Relaxed point defects in Cu2SiZnTe4 (I-4)

Each is one defect in a periodic cell, named by the atoms that it adds and removes. Nearby atoms may have rearranged, and its site needn't be the most stable one. Unless it was free, the lattice is the bulk crystal's, which may come from another functional.

Zn in place of one Te atom (Cu12Si6Te23Zn7, charge -3, atomic moments summing to 0.6 μB), relaxed in r2SCAN:
48
Lattice="2.9927 -8.9782 -5.9344 2.9927 8.9782 -5.9344 8.9782 -2.9927 5.9344" pbc="T T T"
Cu 5.964 0.056 -11.808
Cu 5.998 -3.1 -8.936
Zn 8.899 0.012 -8.842
Cu 5.937 3.039 -8.731
Te 4.501 -4.541 -7.435
Te 7.379 -1.601 -7.4
Te 4.485 1.452 -7.33
Si 6.033 -6.228 -6.103
Si 11.926 -0.034 -5.902
Cu 8.854 -3.026 -5.841
Si 5.904 -0.127 -5.832
Cu 3.078 2.987 -5.79
Cu 8.831 2.34 -4.793
Te 4.232 -1.653 -4.636
Te 7.366 -4.611 -4.477
Te 13.502 -4.526 -4.413
Te 10.397 -1.462 -4.438
Te 4.689 4.54 -4.44
Te 4.367 -7.4 -4.344
Zn 7.008 0.823 -4.003
Zn 6.842 3.161 -3.454
Zn 5.88 -2.931 -3.062
Cu 3.11 0.016 -3.059
Cu 9.223 0.377 -3.124
Cu 8.787 -6.052 -2.908
Zn 11.905 -3.035 -2.887
Te 4.865 1.568 -2.028
Te 7.472 -1.15 -1.917
Te 10.429 -10.445 -1.465
Te 10.32 -4.581 -1.474
Te 1.578 -1.312 -1.47
Te 4.464 -4.437 -1.379
Te 7.546 4.62 -1.371
Te 10.515 1.537 -1.289
Te 7.353 -7.469 -1.231
Cu 5.986 0.11 -0.212
Cu 11.798 -6.185 -0.119
Si 8.784 -2.947 -0.131
Si 3.011 -2.869 -0.034
Si 8.954 3.05 0.062
Te 10.446 -1.597 1.419
Te 4.556 -1.385 1.411
Te 7.376 1.558 1.448
Te 10.426 -7.573 1.539
Te 7.391 -4.53 1.543
Cu 5.976 -2.919 2.947
Zn 8.989 0.007 2.872
Zn 8.988 -5.902 3.048
